Relaxed structures from a DFT study of the reaction SiH3* + H* → SiH2* + H2(g) (elimination from an adsorbed fragment; the group's H leaves with the other site's H) at neighbouring atoms of two dimers in one row (Ge-SiH3 and Ge-H) on otherwise H-covered Ge(001)-2×1

They can include metastable forms and reference structures, such as a clean host or a free molecule. Learned potentials proposed many of the starting structures, and made any amorphous part.

A slab (Ge112H50Si), relaxed in r2SCAN+rVV10 with the first 64 atoms held:
163
Lattice="16.001 0 0 0 16.001 0 0 0 25" pbc="T T F"
H 2 0.829 6
H 6 0.829 6
H 10.001 0.829 6
H 14.001 0.829 6
H 2 3.171 6
H 6 3.171 6
H 10.001 3.171 6
H 14.001 3.171 6
H 2 4.829 6
H 6 4.829 6
H 10.001 4.829 6
H 14.001 4.829 6
H 2 7.171 6
H 6 7.171 6
H 10.001 7.171 6
H 14.001 7.171 6
H 2 8.83 6
H 6 8.83 6
H 10.001 8.83 6
H 14.001 8.83 6
H 2 11.172 6
H 6 11.172 6
H 10.001 11.172 6
H 14.001 11.172 6
H 2 12.83 6
H 6 12.83 6
H 10.001 12.83 6
H 14.001 12.83 6
H 2 15.172 6
H 6 15.172 6
H 10.001 15.172 6
H 14.001 15.172 6
Ge 2 2 7
Ge 6 2 7
Ge 10.001 2 7
Ge 14.001 2 7
Ge 2 6 7
Ge 6 6 7
Ge 10.001 6 7
Ge 14.001 6 7
Ge 2 10.001 7
Ge 6 10.001 7
Ge 10.001 10.001 7
Ge 14.001 10.001 7
Ge 2 14.001 7
Ge 6 14.001 7
Ge 10.001 14.001 7
Ge 14.001 14.001 7
Ge 0 2 8.414
Ge 4 2 8.414
Ge 8.001 2 8.414
Ge 12.001 2 8.414
Ge 0 6 8.414
Ge 4 6 8.414
Ge 8.001 6 8.414
Ge 12.001 6 8.414
Ge 0 10.001 8.414
Ge 4 10.001 8.414
Ge 8.001 10.001 8.414
Ge 12.001 10.001 8.414
Ge 0 14.001 8.414
Ge 4 14.001 8.414
Ge 8.001 14.001 8.414
Ge 12.001 14.001 8.414
Ge 4.031 0 9.822
Ge 7.969 0 9.823
Ge 12.031 0 9.823
Ge 15.969 0 9.823
Ge 4.031 4 9.823
Ge 7.969 4 9.822
Ge 12.032 4 9.822
Ge 15.97 4 9.822
Ge 4.031 8 9.822
Ge 7.969 8.001 9.823
Ge 12.032 8 9.822
Ge 15.97 8.001 9.823
Ge 4.032 12 9.823
Ge 7.969 12.001 9.822
Ge 12.033 12.001 9.822
Ge 15.97 12.001 9.823
Ge 2 0 11.149
Ge 2 4 11.15
Ge 10 3.999 11.148
Ge 2 8 11.15
Ge 10 8 11.149
Ge 2 12 11.15
Ge 10.001 12.002 11.148
Ge 10 0 11.15
Ge 6 0 11.32
Ge 14 0 11.321
Ge 6 4 11.321
Ge 14.001 3.999 11.32
Ge 6 8 11.32
Ge 14 8 11.32
Ge 6 12.001 11.321
Ge 14.001 12.001 11.32
Ge 1.999 2 12.513
Ge 10 2 12.513
Ge 2 6 12.513
Ge 10.001 5.999 12.511
Ge 2.001 10 12.514
Ge 10.003 10.002 12.51
Ge 1.999 14.001 12.513
Ge 10 14.001 12.513
Ge 5.999 2 12.782
Ge 13.999 2 12.784
Ge 6 6.001 12.783
Ge 14 6 12.782
Ge 6 10 12.783
Ge 14.001 10.001 12.782
Ge 5.999 14.001 12.783
Ge 13.999 14 12.784
Ge 0.117 2 14.072
Ge 3.881 1.999 14.072
Ge 8.117 2.001 14.071
Ge 11.881 2 14.075
Ge 0.117 6 14.072
Ge 3.882 6 14.073
Ge 8.12 6.006 14.07
Ge 11.882 5.997 14.071
Ge 0.118 10.001 14.072
Ge 3.883 10 14.074
Ge 8.121 9.996 14.068
Ge 11.883 10.003 14.071
Ge 0.117 14.001 14.072
Ge 3.881 14 14.072
Ge 8.117 14 14.072
Ge 11.881 14 14.074
Ge 0.752 -0.001 15.333
Ge 3.247 -0.001 15.333
Ge 8.751 0 15.333
Ge 11.246 -0.001 15.334
Ge 0.751 4 15.333
Ge 3.246 3.999 15.333
Ge 8.749 4.002 15.332
Ge 11.245 4.001 15.336
Ge 0.751 8 15.333
Ge 3.247 7.999 15.333
Ge 11.244 8 15.323
Ge 0.751 12.001 15.333
Ge 3.247 12.001 15.334
Ge 8.749 11.998 15.332
Ge 11.245 12 15.336
Ge 8.745 8.001 15.355
H 0.216 -0.001 16.775
H 3.783 0 16.775
H 8.214 0 16.775
H 11.78 0 16.777
H 0.216 3.999 16.775
H 3.779 3.999 16.776
H 8.211 3.997 16.774
H 11.778 4.006 16.779
H 0.216 7.999 16.775
H 3.784 7.998 16.774
H 11.775 8.001 16.769
H 0.215 12.001 16.775
H 3.78 12.003 16.777
H 8.212 12 16.774
H 11.779 11.997 16.779
Si 7.999 8.007 17.607
H 6.514 8.034 17.664
H 8.489 6.787 18.298
H 8.534 9.202 18.306

A slab (Ge112H48Si), relaxed in r2SCAN+rVV10 with the first 64 atoms held:
161
Lattice="16.001 0 0 0 16.001 0 0 0 25" pbc="T T F"
H 2 0.829 6
H 6 0.829 6
H 10.001 0.829 6
H 14.001 0.829 6
H 2 3.171 6
H 6 3.171 6
H 10.001 3.171 6
H 14.001 3.171 6
H 2 4.829 6
H 6 4.829 6
H 10.001 4.829 6
H 14.001 4.829 6
H 2 7.171 6
H 6 7.171 6
H 10.001 7.171 6
H 14.001 7.171 6
H 2 8.83 6
H 6 8.83 6
H 10.001 8.83 6
H 14.001 8.83 6
H 2 11.172 6
H 6 11.172 6
H 10.001 11.172 6
H 14.001 11.172 6
H 2 12.83 6
H 6 12.83 6
H 10.001 12.83 6
H 14.001 12.83 6
H 2 15.172 6
H 6 15.172 6
H 10.001 15.172 6
H 14.001 15.172 6
Ge 2 2 7
Ge 6 2 7
Ge 10.001 2 7
Ge 14.001 2 7
Ge 2 6 7
Ge 6 6 7
Ge 10.001 6 7
Ge 14.001 6 7
Ge 2 10.001 7
Ge 6 10.001 7
Ge 10.001 10.001 7
Ge 14.001 10.001 7
Ge 2 14.001 7
Ge 6 14.001 7
Ge 10.001 14.001 7
Ge 14.001 14.001 7
Ge 0 2 8.414
Ge 4 2 8.414
Ge 8.001 2 8.414
Ge 12.001 2 8.414
Ge 0 6 8.414
Ge 4 6 8.414
Ge 8.001 6 8.414
Ge 12.001 6 8.414
Ge 0 10.001 8.414
Ge 4 10.001 8.414
Ge 8.001 10.001 8.414
Ge 12.001 10.001 8.414
Ge 0 14.001 8.414
Ge 4 14.001 8.414
Ge 8.001 14.001 8.414
Ge 12.001 14.001 8.414
Ge 15.96 -0.001 9.827
Ge 4.033 4.004 9.831
Ge 7.967 4.003 9.831
Ge 12.01 4.008 9.842
Ge 15.96 4.002 9.826
Ge 4.026 7.993 9.812
Ge 7.97 7.996 9.815
Ge 12.057 7.985 9.804
Ge 15.978 7.998 9.819
Ge 4.027 12.008 9.812
Ge 7.971 12.005 9.815
Ge 12.057 12.016 9.803
Ge 15.978 12.004 9.819
Ge 4.033 15.997 9.831
Ge 7.967 15.998 9.831
Ge 12.01 15.993 9.842
Ge 1.994 0.001 11.15
Ge 1.994 4 11.15
Ge 2.005 8 11.149
Ge 10.025 7.959 11.103
Ge 2.005 12.001 11.149
Ge 10.025 12.043 11.103
Ge 9.975 4.022 11.196
Ge 9.976 15.98 11.196
Ge 6.006 4.008 11.341
Ge 13.988 4.004 11.331
Ge 5.99 7.983 11.298
Ge 14.014 7.992 11.314
Ge 5.991 12.019 11.298
Ge 14.014 12.009 11.314
Ge 6.006 15.993 11.341
Ge 13.988 15.997 11.331
Ge 10.124 10.001 12.348
Ge 1.992 2 12.515
Ge 9.985 2 12.534
Ge 1.99 6 12.512
Ge 2.026 10.001 12.512
Ge 1.991 14.001 12.512
Ge 9.958 6.039 12.583
Ge 9.958 13.963 12.583
Ge 5.989 10 12.701
Ge 5.997 2 12.796
Ge 13.988 2 12.792
Ge 6.004 6.017 12.815
Ge 13.985 6.007 12.798
Ge 14.039 10.001 12.754
Ge 6.004 13.984 12.815
Ge 13.985 13.994 12.798
Ge 8.196 10.001 13.746
Ge 11.918 10.001 14.004
Ge 0.109 2 14.075
Ge 3.874 2 14.076
Ge 8.108 2.001 14.097
Ge 11.87 2 14.091
Ge 0.111 6.004 14.077
Ge 3.872 6 14.071
Ge 11.866 6.02 14.107
Ge 0.139 10.001 14.061
Ge 3.913 10.001 14.072
Ge 0.112 13.997 14.077
Ge 3.872 14 14.071
Ge 11.866 13.981 14.108
Ge 8.082 6.084 14.208
Ge 8.082 13.918 14.208
Ge 0.746 -0.001 15.335
Ge 3.24 -0.002 15.335
Ge 0.745 4.001 15.336
Ge 3.24 4.001 15.335
Ge 0.761 8.005 15.331
Ge 3.257 8.003 15.331
Ge 11.24 8.062 15.317
Ge 11.239 11.939 15.317
Ge 0.761 11.996 15.331
Ge 3.257 11.998 15.332
Ge 8.74 4.011 15.377
Ge 11.239 4.006 15.355
Ge 8.744 8.238 15.359
Ge 8.744 11.763 15.359
Ge 8.74 15.991 15.377
Ge 11.239 15.995 15.355
H 8.233 0.045 16.829
H 11.781 0.003 16.795
H 0.211 4.001 16.778
H 3.777 4.004 16.777
H 8.234 3.954 16.83
H 11.78 3.999 16.795
H 0.224 8.017 16.773
H 3.793 8.001 16.774
H 11.799 8.121 16.75
H 11.798 11.882 16.75
H 0.224 11.983 16.773
H 3.793 12.001 16.774
H 0.21 15.999 16.777
H 3.778 15.998 16.777
H 6.515 10.001 16.866
Si 8.007 10.001 16.9
H 8.439 10.001 18.327
